Relaxed structures from a DFT study of Mg on Ta's site at the 1/2⟨111⟩ edge dislocation in Ta (Im-3m)

They can include metastable forms and reference structures, such as a clean host or a free molecule. Learned potentials proposed many of the starting structures, and made any amorphous part.

The defect in the dipole's cell (MgTa413), relaxed in PBEsol with the first 233 atoms held:
414
Lattice="32.7401 0 0 0.522 27.8847 -2.6796 0 0 8.0389" pbc="T T T"
Ta 11.855 17.828 -1.352
Ta 6.124 22.392 -1.351
Ta 9.01 22.459 -1.354
Ta 11.891 22.471 -1.352
Ta 3.021 26.77 -1.357
Ta 6.016 26.922 -1.368
Ta 8.977 27.024 -1.365
Ta 6.289 17.736 -1.341
Ta 9.064 17.816 -1.35
Ta 11.919 27.045 -1.347
Ta 14.866 26.98 -1.337
Ta 6.184 5.792 -0.051
Ta 9.29 5.956 -0.074
Ta 5.526 10.532 -0.064
Ta 8.22 10.731 -0.057
Ta 0.45 1.016 0.001
Ta 18.372 1.148 -0.014
Ta 3.452 1.175 -0.011
Ta 6.456 1.334 -0.024
Ta 15.372 1.312 -0.002
Ta 9.433 1.44 -0.022
Ta 12.394 1.43 0
Ta 24.4 5.441 -0.013
Ta 27.278 5.415 -0.011
Ta 30.16 5.448 -0.01
Ta 0.31 5.53 -0.017
Ta 21.514 5.519 -0.007
Ta 3.221 5.647 -0.031
Ta 18.609 5.633 0.006
Ta 15.654 5.775 0.022
Ta 32.836 10.195 -0.029
Ta 2.827 10.346 -0.049
Ta 16.301 10.52 0.037
Ta 13.612 10.721 0.035
Ta 10.917 10.816 -0.008
Ta 5.425 15.317 -0.012
Ta 8.166 15.443 -0.017
Ta 13.68 15.44 -0.005
Ta 10.923 15.487 -0.01
Ta 5.278 20.05 0.007
Ta 8.097 20.133 -0.005
Ta 13.757 20.134 -0.019
Ta 10.927 20.164 -0.012
Ta 5.075 24.625 -0.025
Ta 8.014 24.724 -0.022
Ta 13.852 24.733 -0.004
Ta 10.933 24.766 -0.014
Ta 12.561 5.95 0.053
Ta 7.46 8.271 1.176
Ta 10.058 8.4 1.231
Ta 26.304 3.124 1.326
Ta 29.222 3.143 1.336
Ta 23.382 3.18 1.318
Ta 32.152 3.226 1.341
Ta 20.44 3.291 1.316
Ta 2.375 3.358 1.334
Ta 17.459 3.445 1.331
Ta 5.379 3.523 1.317
Ta 14.437 3.62 1.349
Ta 8.407 3.675 1.308
Ta 11.422 3.705 1.332
Ta 26.337 7.727 1.329
Ta 29.168 7.74 1.324
Ta 23.509 7.775 1.338
Ta 31.992 7.807 1.313
Ta 2.052 7.918 1.29
Ta 4.8 8.064 1.252
Ta 4.556 12.866 1.307
Ta 7.261 13.045 1.297
Ta 10 13.134 1.318
Ta 7.211 17.77 1.335
Ta 9.994 17.827 1.328
Ta 12.784 17.816 1.326
Ta 4.193 22.325 1.336
Ta 7.087 22.419 1.327
Ta 9.971 22.469 1.326
Ta 12.85 22.462 1.329
Ta 4.022 26.824 1.318
Ta 15.854 26.941 1.343
Ta 7.006 26.964 1.311
Ta 9.959 27.041 1.319
Ta 12.899 27.032 1.338
Ta 20.7 7.869 1.353
Ta 17.931 8 1.388
Ta 15.235 8.176 1.435
Ta 15.479 12.982 1.357
Ta 12.756 13.113 1.352
Ta 4.455 17.65 1.35
Ta 12.629 8.385 1.503
Ta 4.202 5.692 2.644
Ta 7.202 5.856 2.614
Ta 10.363 5.958 2.646
Ta 1.011 10.242 2.645
Ta 3.728 10.404 2.624
Ta 6.424 10.602 2.617
Ta 9.121 10.777 2.63
Ta 1.449 1.067 2.677
Ta 4.454 1.229 2.664
Ta 16.371 1.258 2.674
Ta 7.45 1.376 2.654
Ta 13.385 1.398 2.68
Ta 10.42 1.453 2.664
Ta 25.359 5.426 2.667
Ta 28.238 5.42 2.67
Ta 22.477 5.488 2.669
Ta 31.122 5.47 2.668
Ta 1.277 5.566 2.659
Ta 19.581 5.592 2.681
Ta 16.645 5.724 2.694
Ta 13.601 5.907 2.734
Ta 17.199 10.456 2.713
Ta 14.51 10.66 2.716
Ta 11.815 10.803 2.696
Ta 3.613 15.205 2.676
Ta 6.336 15.366 2.664
Ta 14.595 15.405 2.675
Ta 9.084 15.467 2.664
Ta 11.843 15.481 2.672
Ta 6.216 20.083 2.682
Ta 9.04 20.15 2.671
Ta 11.871 20.161 2.666
Ta 3.096 24.533 2.661
Ta 6.058 24.664 2.655
Ta 8.988 24.746 2.66
Ta 14.828 24.707 2.678
Ta 11.906 24.763 2.67
Ta 8.321 8.349 3.827
Ta 5.696 8.124 3.917
Ta 27.276 3.122 4.009
Ta 21.424 3.248 3.995
Ta 24.357 3.154 4
Ta 30.196 3.165 4.017
Ta 0.395 3.265 4.02
Ta 3.371 3.411 4.008
Ta 18.457 3.39 4.005
Ta 6.389 3.582 3.99
Ta 15.448 3.561 4.022
Ta 9.412 3.696 3.997
Ta 12.428 3.689 4.02
Ta 27.281 7.724 4.008
Ta 0.189 7.84 3.988
Ta 21.633 7.833 4.026
Ta 24.45 7.754 4.015
Ta 30.111 7.757 4.001
Ta 2.975 7.963 3.957
Ta 10.906 8.393 4.021
Ta 2.755 12.745 3.994
Ta 5.456 12.93 3.983
Ta 8.17 13.087 3.979
Ta 10.92 13.139 4.009
Ta 13.668 13.081 4.038
Ta 5.37 17.695 4.024
Ta 8.136 17.797 4.011
Ta 10.925 17.831 4.008
Ta 13.711 17.797 4.004
Ta 5.159 22.36 4.012
Ta 8.049 22.442 4.005
Ta 13.809 22.446 4.009
Ta 10.931 22.473 4.006
Ta 2.019 26.716 4.007
Ta 5.021 26.875 3.994
Ta 16.845 26.896 4.022
Ta 7.993 26.998 3.992
Ta 10.939 27.048 4.005
Ta 13.882 27.01 4.021
Ta 18.849 7.953 4.055
Ta 16.126 8.109 4.093
Ta 13.497 8.335 4.184
Ta 17.372 1.202 5.349
Ta 5.456 1.284 5.339
Ta 8.444 1.413 5.335
Ta 26.318 5.417 5.347
Ta 29.198 5.43 5.35
Ta 23.439 5.462 5.347
Ta 32.085 5.498 5.346
Ta 2.246 5.605 5.333
Ta 5.189 5.74 5.317
Ta 8.249 5.922 5.276
Ta 1.921 10.292 5.318
Ta 4.627 10.466 5.299
Ta 7.32 10.672 5.3
Ta 10.018 10.806 5.327
Ta 7.25 15.409 5.342
Ta 10.004 15.482 5.346
Ta 12.814 20.15 5.343
Ta 9.983 20.16 5.349
Ta 4.088 24.581 5.337
Ta 7.038 24.697 5.336
Ta 9.961 24.76 5.342
Ta 32.195 0.968 5.363
Ta 2.45 1.121 5.352
Ta 11.407 1.449 5.353
Ta 14.378 1.357 5.36
Ta 20.549 5.554 5.356
Ta 17.63 5.677 5.368
Ta 14.644 5.837 5.394
Ta 11.507 5.959 5.377
Ta 18.097 10.394 5.388
Ta 15.404 10.589 5.397
Ta 12.712 10.77 5.39
Ta 4.518 15.263 5.351
Ta 12.762 15.465 5.354
Ta 4.345 20.013 5.374
Ta 7.156 20.11 5.358
Ta 12.879 24.753 5.352
Ta 9.189 8.391 6.52
Ta 3.892 8.011 6.624
Ta 6.586 8.191 6.572
Ta 25.331 3.135 6.682
Ta 28.249 3.129 6.692
Ta 22.405 3.211 6.675
Ta 31.172 3.193 6.699
Ta 1.382 3.31 6.697
Ta 19.451 3.338 6.679
Ta 4.373 3.466 6.682
Ta 16.456 3.501 6.696
Ta 7.401 3.637 6.664
Ta 10.419 3.708 6.684
Ta 13.432 3.663 6.708
Ta 25.393 7.737 6.691
Ta 28.225 7.728 6.686
Ta 22.569 7.802 6.701
Ta 31.052 7.78 6.677
Ta 1.123 7.877 6.66
Ta 19.771 7.909 6.722
Ta 3.656 12.804 6.67
Ta 6.357 12.991 6.659
Ta 14.575 13.037 6.719
Ta 9.083 13.117 6.666
Ta 11.839 13.132 6.7
Ta 17.023 8.051 6.76
Ta 14.357 8.252 6.83
Ta 11.758 8.401 6.805
Ta 25.495 17.125 -1.4
Ta 22.816 17.307 -1.407
Ta 20.113 17.491 -1.39
Ta 17.391 17.648 -1.373
Ta 14.635 17.768 -1.359
Ta 26.719 21.918 -1.362
Ta 23.571 22.047 -1.391
Ta 20.57 22.207 -1.37
Ta 17.654 22.333 -1.358
Ta 14.768 22.425 -1.351
Ta 23.831 26.526 -1.364
Ta 20.842 26.683 -1.354
Ta 28.177 17.089 -1.33
Ta 30.882 17.225 -1.305
Ta 0.836 17.423 -1.306
Ta 3.545 17.598 -1.323
Ta 29.99 21.977 -1.29
Ta 33.029 22.152 -1.325
Ta 3.225 22.286 -1.339
Ta 26.799 26.432 -1.348
Ta 29.763 26.476 -1.335
Ta 32.755 26.61 -1.344
Ta 17.843 26.846 -1.34
Ta 24.702 19.576 -0.237
Ta 22.083 19.776 -0.098
Ta 19.355 19.933 -0.06
Ta 27.269 0.838 -0.006
Ta 24.329 0.875 -0.024
Ta 30.215 0.891 0.004
Ta 21.368 0.99 -0.027
Ta 24.495 10.09 -0.009
Ta 27.283 10.056 -0.013
Ta 30.071 10.093 -0.016
Ta 21.731 10.193 0.003
Ta 19 10.337 0.021
Ta 27.294 14.732 -0.022
Ta 24.544 14.816 -0.04
Ta 30.035 14.805 0.018
Ta 21.826 14.962 -0.042
Ta 32.748 14.962 0.011
Ta 2.711 15.146 0.001
Ta 19.132 15.148 -0.022
Ta 16.419 15.311 -0.011
Ta 27.285 19.467 0.02
Ta 2.494 19.926 0.035
Ta 16.572 20.051 -0.031
Ta 25.774 24.182 -0.009
Ta 28.805 24.184 0.006
Ta 22.753 24.328 -0.023
Ta 31.833 24.315 0.003
Ta 2.102 24.482 -0.014
Ta 19.755 24.496 -0.006
Ta 16.786 24.639 0.002
Ta 32.511 19.769 0.067
Ta 29.869 19.551 0.161
Ta 26.361 12.404 1.324
Ta 29.123 12.422 1.332
Ta 23.609 12.482 1.319
Ta 31.87 12.526 1.331
Ta 20.884 12.628 1.333
Ta 1.852 12.687 1.319
Ta 18.18 12.798 1.344
Ta 26.384 17.05 1.286
Ta 23.69 17.242 1.268
Ta 21.016 17.435 1.288
Ta 18.299 17.596 1.298
Ta 15.555 17.734 1.317
Ta 27.927 21.921 1.345
Ta 24.585 21.972 1.268
Ta 1.272 22.198 1.349
Ta 21.552 22.162 1.3
Ta 18.62 22.297 1.317
Ta 15.727 22.398 1.325
Ta 27.786 26.426 1.342
Ta 24.828 26.48 1.32
Ta 30.759 26.516 1.343
Ta 21.842 26.625 1.322
Ta 1.019 26.663 1.332
Ta 18.84 26.792 1.336
Ta 29.067 17.127 1.368
Ta 31.78 17.288 1.374
Ta 1.735 17.487 1.369
Ta 31.032 22.046 1.372
Mg 25.541 19.474 2.497
Ta 22.899 19.725 2.531
Ta 25.453 14.765 2.642
Ta 22.733 14.915 2.637
Ta 20.24 19.886 2.618
Ta 17.5 20.013 2.643
Ta 23.78 24.251 2.644
Ta 28.248 0.845 2.679
Ta 22.358 0.944 2.652
Ta 25.311 0.851 2.66
Ta 31.202 0.926 2.685
Ta 19.372 1.094 2.661
Ta 25.422 10.07 2.668
Ta 28.212 10.061 2.667
Ta 30.996 10.122 2.66
Ta 22.648 10.152 2.679
Ta 19.905 10.286 2.694
Ta 28.204 14.756 2.674
Ta 30.941 14.848 2.697
Ta 0.907 15.025 2.686
Ta 20.03 15.088 2.652
Ta 17.325 15.259 2.665
Ta 0.661 19.824 2.736
Ta 3.415 19.972 2.704
Ta 14.696 20.11 2.658
Ta 26.795 24.157 2.683
Ta 29.81 24.218 2.69
Ta 20.749 24.44 2.669
Ta 32.837 24.372 2.678
Ta 17.768 24.596 2.68
Ta 28.16 19.487 2.799
Ta 30.749 19.629 2.797
Ta 24.527 12.448 3.996
Ta 27.284 12.399 4.005
Ta 30.041 12.448 4.011
Ta 21.79 12.577 4.005
Ta 32.781 12.575 4.008
Ta 19.08 12.739 4.021
Ta 16.38 12.921 4.032
Ta 27.301 17.074 4
Ta 24.588 17.153 3.964
Ta 29.986 17.171 4.046
Ta 21.909 17.376 3.959
Ta 2.64 17.545 4.042
Ta 19.205 17.541 3.979
Ta 16.474 17.693 3.992
Ta 25.687 21.943 3.981
Ta 22.559 22.101 3.966
Ta 32.032 22.103 4.045
Ta 2.252 22.243 4.025
Ta 19.588 22.259 3.998
Ta 16.691 22.367 4.004
Ta 28.774 26.448 4.026
Ta 25.818 26.452 4.001
Ta 22.843 26.566 3.997
Ta 31.753 26.558 4.02
Ta 19.841 26.737 4.011
Ta 32.681 17.354 4.056
Ta 28.925 21.934 4.063
Ta 23.858 19.659 5.148
Ta 26.467 19.483 5.241
Ta 26.29 0.839 5.346
Ta 23.345 0.904 5.334
Ta 20.372 1.037 5.337
Ta 26.351 10.058 5.346
Ta 29.142 10.073 5.346
Ta 31.918 10.155 5.336
Ta 23.63 14.841 5.322
Ta 26.365 14.759 5.334
Ta 20.926 15.03 5.326
Ta 18.227 15.203 5.341
Ta 21.179 19.834 5.275
Ta 18.429 19.977 5.319
Ta 15.634 20.083 5.334
Ta 24.784 24.221 5.337
Ta 21.756 24.377 5.343
Ta 29.232 0.865 5.361
Ta 23.57 10.12 5.355
Ta 20.815 10.236 5.368
Ta 29.124 14.773 5.371
Ta 31.845 14.904 5.374
Ta 1.808 15.085 5.363
Ta 15.507 15.36 5.352
Ta 1.577 19.877 5.405
Ta 27.792 24.172 5.36
Ta 30.815 24.258 5.37
Ta 1.103 24.427 5.352
Ta 18.758 24.548 5.356
Ta 15.804 24.676 5.36
Ta 29.03 19.505 5.507
Ta 31.626 19.701 5.456
Ta 25.444 12.425 6.677
Ta 28.203 12.404 6.688
Ta 22.701 12.527 6.681
Ta 30.955 12.485 6.691
Ta 0.947 12.629 6.683
Ta 19.982 12.686 6.696
Ta 17.28 12.858 6.708

The defect in the dipole's cell (MgTa413), relaxed in PBEsol with the first 233 atoms held:
414
Lattice="32.7401 0 0 0.522 27.8847 -2.6796 0 0 8.0389" pbc="T T T"
Ta 11.855 17.828 -1.352
Ta 14.636 17.769 -1.359
Ta 6.124 22.392 -1.351
Ta 14.77 22.425 -1.352
Ta 9.01 22.459 -1.354
Ta 11.891 22.471 -1.352
Ta 6.016 26.922 -1.368
Ta 8.977 27.024 -1.365
Ta 6.289 17.736 -1.341
Ta 9.064 17.816 -1.35
Ta 11.919 27.045 -1.347
Ta 14.866 26.98 -1.337
Ta 6.184 5.792 -0.051
Ta 9.29 5.956 -0.074
Ta 5.526 10.532 -0.064
Ta 8.22 10.731 -0.057
Ta 3.452 1.175 -0.011
Ta 6.456 1.334 -0.024
Ta 15.372 1.312 -0.002
Ta 9.433 1.44 -0.022
Ta 12.394 1.43 0
Ta 24.4 5.441 -0.013
Ta 27.278 5.415 -0.011
Ta 30.16 5.448 -0.01
Ta 0.31 5.53 -0.017
Ta 21.514 5.519 -0.007
Ta 3.221 5.647 -0.031
Ta 18.609 5.633 0.006
Ta 15.654 5.775 0.022
Ta 24.496 10.09 -0.008
Ta 27.282 10.057 -0.012
Ta 30.071 10.093 -0.016
Ta 21.73 10.191 0.004
Ta 32.836 10.195 -0.029
Ta 2.827 10.346 -0.049
Ta 18.999 10.337 0.022
Ta 16.301 10.52 0.037
Ta 13.612 10.721 0.035
Ta 10.917 10.816 -0.008
Ta 5.425 15.317 -0.012
Ta 16.416 15.313 -0.011
Ta 8.166 15.443 -0.017
Ta 13.68 15.44 -0.005
Ta 10.923 15.487 -0.01
Ta 5.278 20.05 0.007
Ta 8.097 20.133 -0.005
Ta 13.757 20.134 -0.019
Ta 10.927 20.164 -0.012
Ta 8.014 24.724 -0.022
Ta 13.852 24.733 -0.004
Ta 10.933 24.766 -0.014
Ta 12.561 5.95 0.053
Ta 7.46 8.271 1.176
Ta 10.058 8.4 1.231
Ta 2.375 3.358 1.334
Ta 17.459 3.445 1.331
Ta 5.379 3.523 1.317
Ta 14.437 3.62 1.349
Ta 8.407 3.675 1.308
Ta 11.422 3.705 1.332
Ta 26.337 7.727 1.329
Ta 29.168 7.74 1.324
Ta 23.509 7.775 1.338
Ta 31.992 7.807 1.313
Ta 2.052 7.918 1.29
Ta 4.8 8.064 1.252
Ta 1.853 12.686 1.319
Ta 18.179 12.797 1.345
Ta 4.556 12.866 1.307
Ta 7.261 13.045 1.297
Ta 10 13.134 1.318
Ta 15.557 17.735 1.316
Ta 7.211 17.77 1.335
Ta 9.994 17.827 1.328
Ta 12.784 17.816 1.326
Ta 7.087 22.419 1.327
Ta 9.971 22.469 1.326
Ta 12.85 22.462 1.329
Ta 15.854 26.941 1.343
Ta 7.006 26.964 1.311
Ta 9.959 27.041 1.319
Ta 12.899 27.032 1.338
Ta 20.7 7.869 1.353
Ta 17.931 8 1.388
Ta 15.235 8.176 1.435
Ta 15.479 12.982 1.357
Ta 12.756 13.113 1.352
Ta 12.629 8.385 1.503
Ta 4.202 5.692 2.644
Ta 7.202 5.856 2.614
Ta 10.363 5.958 2.646
Ta 1.011 10.242 2.645
Ta 3.728 10.404 2.624
Ta 6.424 10.602 2.617
Ta 9.121 10.777 2.63
Ta 4.454 1.229 2.664
Ta 16.371 1.258 2.674
Ta 7.45 1.376 2.654
Ta 13.385 1.398 2.68
Ta 10.42 1.453 2.664
Ta 25.359 5.426 2.667
Ta 28.238 5.42 2.67
Ta 22.477 5.488 2.669
Ta 31.122 5.47 2.668
Ta 1.277 5.566 2.659
Ta 19.581 5.592 2.681
Ta 16.645 5.724 2.694
Ta 13.601 5.907 2.734
Ta 25.423 10.071 2.669
Ta 28.213 10.061 2.667
Ta 30.996 10.12 2.661
Ta 22.649 10.151 2.679
Ta 19.905 10.285 2.695
Ta 17.199 10.456 2.713
Ta 14.51 10.66 2.716
Ta 11.815 10.803 2.696
Ta 3.613 15.205 2.676
Ta 17.322 15.259 2.665
Ta 6.336 15.366 2.664
Ta 14.595 15.405 2.675
Ta 9.084 15.467 2.664
Ta 11.843 15.481 2.672
Ta 6.216 20.083 2.682
Ta 9.04 20.15 2.671
Ta 14.699 20.112 2.657
Ta 11.871 20.161 2.666
Ta 6.058 24.664 2.655
Ta 8.988 24.746 2.66
Ta 14.828 24.707 2.678
Ta 11.906 24.763 2.67
Ta 8.321 8.349 3.827
Ta 5.696 8.124 3.917
Ta 0.395 3.265 4.02
Ta 3.371 3.411 4.008
Ta 18.457 3.39 4.005
Ta 6.389 3.582 3.99
Ta 15.448 3.561 4.022
Ta 9.412 3.696 3.997
Ta 12.428 3.689 4.02
Ta 27.281 7.724 4.008
Ta 0.189 7.84 3.988
Ta 21.633 7.833 4.026
Ta 24.45 7.754 4.015
Ta 30.111 7.757 4.001
Ta 2.975 7.963 3.957
Ta 10.906 8.393 4.021
Ta 2.755 12.745 3.994
Ta 19.079 12.739 4.021
Ta 5.456 12.93 3.983
Ta 16.379 12.921 4.033
Ta 8.17 13.087 3.979
Ta 10.92 13.139 4.009
Ta 13.668 13.081 4.038
Ta 5.37 17.695 4.024
Ta 8.136 17.797 4.011
Ta 10.925 17.831 4.008
Ta 13.711 17.797 4.004
Ta 8.049 22.442 4.005
Ta 13.809 22.446 4.009
Ta 10.931 22.473 4.006
Ta 5.021 26.875 3.994
Ta 7.993 26.998 3.992
Ta 10.939 27.048 4.005
Ta 13.882 27.01 4.021
Ta 18.849 7.953 4.055
Ta 16.126 8.109 4.093
Ta 13.497 8.335 4.184
Ta 17.372 1.202 5.349
Ta 5.456 1.284 5.339
Ta 8.444 1.413 5.335
Ta 29.198 5.43 5.35
Ta 23.439 5.462 5.347
Ta 32.085 5.498 5.346
Ta 2.246 5.605 5.333
Ta 5.189 5.74 5.317
Ta 8.249 5.922 5.276
Ta 26.352 10.06 5.348
Ta 29.143 10.073 5.346
Ta 31.918 10.155 5.336
Ta 1.921 10.292 5.318
Ta 4.627 10.466 5.299
Ta 7.32 10.672 5.3
Ta 10.018 10.806 5.327
Ta 7.25 15.409 5.342
Ta 10.004 15.482 5.346
Ta 12.814 20.15 5.343
Ta 9.983 20.16 5.349
Ta 7.038 24.697 5.336
Ta 9.961 24.76 5.342
Ta 2.45 1.121 5.352
Ta 11.407 1.449 5.353
Ta 14.378 1.357 5.36
Ta 20.549 5.554 5.356
Ta 17.63 5.677 5.368
Ta 14.644 5.837 5.394
Ta 11.507 5.959 5.377
Ta 23.571 10.117 5.355
Ta 20.815 10.236 5.369
Ta 18.097 10.394 5.388
Ta 15.404 10.589 5.397
Ta 12.712 10.77 5.39
Ta 4.518 15.263 5.351
Ta 15.508 15.362 5.352
Ta 12.762 15.465 5.354
Ta 7.156 20.11 5.358
Ta 12.879 24.753 5.352
Ta 9.189 8.391 6.52
Ta 3.892 8.011 6.624
Ta 6.586 8.191 6.572
Ta 1.382 3.31 6.697
Ta 19.451 3.338 6.679
Ta 4.373 3.466 6.682
Ta 16.456 3.501 6.696
Ta 7.401 3.637 6.664
Ta 10.419 3.708 6.684
Ta 13.432 3.663 6.708
Ta 25.393 7.737 6.691
Ta 28.225 7.728 6.686
Ta 22.569 7.802 6.701
Ta 31.052 7.78 6.677
Ta 1.123 7.877 6.66
Ta 19.771 7.909 6.722
Ta 0.948 12.629 6.683
Ta 19.98 12.682 6.695
Ta 3.656 12.804 6.67
Ta 17.279 12.858 6.708
Ta 6.357 12.991 6.659
Ta 14.575 13.037 6.719
Ta 9.083 13.117 6.666
Ta 11.839 13.132 6.7
Ta 17.023 8.051 6.76
Ta 14.357 8.252 6.83
Ta 11.758 8.401 6.805
Ta 25.487 17.101 -1.398
Ta 22.791 17.276 -1.405
Ta 20.102 17.484 -1.397
Ta 17.388 17.649 -1.374
Ta 23.531 22.03 -1.407
Ta 20.568 22.202 -1.375
Ta 17.658 22.333 -1.36
Ta 26.806 26.435 -1.354
Ta 23.841 26.516 -1.354
Ta 20.844 26.678 -1.352
Ta 3.026 26.772 -1.359
Ta 28.181 17.077 -1.311
Ta 30.881 17.226 -1.297
Ta 0.832 17.428 -1.3
Ta 3.542 17.598 -1.323
Mg 26.786 21.957 -1.348
Ta 30.072 21.98 -1.282
Ta 33.054 22.149 -1.322
Ta 3.232 22.283 -1.339
Ta 29.768 26.475 -1.348
Ta 32.761 26.612 -1.348
Ta 17.844 26.844 -1.339
Ta 24.697 19.526 -0.225
Ta 22.078 19.768 -0.101
Ta 19.355 19.93 -0.062
Ta 27.272 0.85 -0.009
Ta 24.328 0.875 -0.022
Ta 30.221 0.896 0.002
Ta 0.453 1.019 -0.001
Ta 21.367 0.984 -0.021
Ta 18.373 1.147 -0.014
Ta 27.289 14.742 -0.006
Ta 24.537 14.797 -0.044
Ta 30.037 14.801 0.024
Ta 21.822 14.957 -0.04
Ta 32.747 14.966 0.014
Ta 2.709 15.147 0.002
Ta 19.123 15.143 -0.026
Ta 27.288 19.465 0.048
Ta 2.485 19.924 0.035
Ta 16.573 20.052 -0.03
Ta 28.809 24.189 0.003
Ta 22.774 24.316 -0.016
Ta 25.768 24.273 0.021
Ta 31.838 24.313 -0.004
Ta 2.11 24.484 -0.015
Ta 19.757 24.494 -0.006
Ta 5.08 24.625 -0.024
Ta 16.787 24.638 0.001
Ta 32.494 19.771 0.072
Ta 29.854 19.548 0.179
Ta 26.303 3.127 1.327
Ta 29.221 3.145 1.334
Ta 23.383 3.178 1.32
Ta 32.151 3.226 1.34
Ta 20.441 3.288 1.317
Ta 26.364 12.403 1.326
Ta 29.125 12.421 1.336
Ta 23.61 12.477 1.319
Ta 31.872 12.526 1.333
Ta 20.882 12.623 1.33
Ta 26.383 17.069 1.307
Ta 23.686 17.213 1.273
Ta 21.001 17.424 1.276
Ta 4.452 17.649 1.35
Ta 18.298 17.601 1.298
Ta 24.6 21.977 1.264
Ta 21.557 22.159 1.297
Ta 4.198 22.322 1.336
Ta 18.624 22.294 1.315
Ta 15.732 22.399 1.326
Ta 27.791 26.431 1.324
Ta 24.817 26.509 1.337
Ta 30.776 26.524 1.337
Ta 21.84 26.623 1.326
Ta 1.027 26.666 1.328
Ta 4.026 26.825 1.317
Ta 18.841 26.791 1.336
Ta 29.08 17.111 1.381
Ta 31.776 17.297 1.389
Ta 1.729 17.491 1.373
Ta 31.06 22.049 1.379
Ta 1.285 22.197 1.352
Ta 27.985 21.913 1.452
Ta 25.565 19.494 2.473
Ta 22.963 19.707 2.539
Ta 25.45 14.768 2.646
Ta 22.724 14.895 2.633
Ta 20.024 15.084 2.649
Ta 20.27 19.882 2.604
Ta 17.505 20.017 2.641
Ta 22.355 0.944 2.653
Ta 25.31 0.863 2.66
Ta 28.252 0.85 2.674
Ta 31.206 0.928 2.678
Ta 1.452 1.068 2.675
Ta 19.372 1.092 2.662
Ta 28.21 14.751 2.687
Ta 30.944 14.85 2.704
Ta 0.908 15.029 2.69
Ta 0.656 19.828 2.741
Ta 3.413 19.969 2.703
Ta 26.803 24.167 2.667
Ta 29.823 24.224 2.682
Ta 23.781 24.263 2.657
Ta 20.753 24.439 2.671
Ta 32.854 24.377 2.671
Ta 3.107 24.535 2.66
Ta 17.77 24.595 2.68
Ta 28.12 19.47 2.837
Ta 30.718 19.65 2.814
Ta 21.896 17.352 3.949
Ta 25.605 21.928 3.883
Ta 27.276 3.125 4.007
Ta 21.422 3.249 3.997
Ta 24.357 3.154 4.003
Ta 30.197 3.166 4.015
Ta 24.526 12.442 3.999
Ta 27.286 12.399 4.009
Ta 30.043 12.447 4.016
Ta 21.788 12.569 4.004
Ta 32.782 12.576 4.009
Ta 24.589 17.147 3.951
Ta 27.284 17.06 4.02
Ta 2.634 17.547 4.044
Ta 19.204 17.546 3.969
Ta 16.475 17.695 3.991
Ta 22.552 22.101 3.97
Ta 32.061 22.108 4.048
Ta 2.264 22.241 4.026
Ta 19.6 22.251 3.99
Ta 5.162 22.357 4.012
Ta 16.694 22.368 4.003
Ta 25.824 26.445 4.009
Ta 28.795 26.48 3.999
Ta 22.832 26.575 4.001
Ta 31.768 26.563 4.014
Ta 2.026 26.72 4.004
Ta 19.838 26.736 4.012
Ta 16.847 26.895 4.023
Ta 29.983 17.169 4.062
Ta 32.673 17.368 4.065
Ta 28.994 21.944 4.077
Ta 26.399 19.475 5.247
Ta 23.825 19.597 5.168
Ta 26.292 0.843 5.345
Ta 23.345 0.908 5.338
Ta 20.371 1.038 5.34
Ta 26.318 5.419 5.347
Ta 26.368 14.747 5.339
Ta 23.628 14.837 5.312
Ta 20.923 15.02 5.324
Ta 18.223 15.202 5.338
Ta 21.175 19.827 5.274
Ta 18.434 19.975 5.31
Ta 15.637 20.085 5.333
Ta 24.796 24.218 5.332
Ta 27.832 24.255 5.315
Ta 1.115 24.432 5.348
Ta 21.767 24.371 5.347
Ta 4.095 24.582 5.337
Ta 29.233 0.871 5.355
Ta 32.197 0.973 5.358
Ta 29.126 14.77 5.378
Ta 31.847 14.907 5.378
Ta 1.809 15.088 5.366
Ta 1.566 19.877 5.407
Ta 4.343 20.009 5.373
Ta 30.828 24.263 5.359
Ta 18.765 24.546 5.357
Ta 15.805 24.676 5.36
Ta 31.594 19.712 5.452
Ta 28.982 19.488 5.554
Ta 25.331 3.136 6.685
Ta 28.249 3.131 6.69
Ta 22.404 3.21 6.678
Ta 31.174 3.196 6.698
Ta 25.445 12.418 6.682
Ta 28.205 12.405 6.692
Ta 22.698 12.52 6.681
Ta 30.959 12.483 6.694
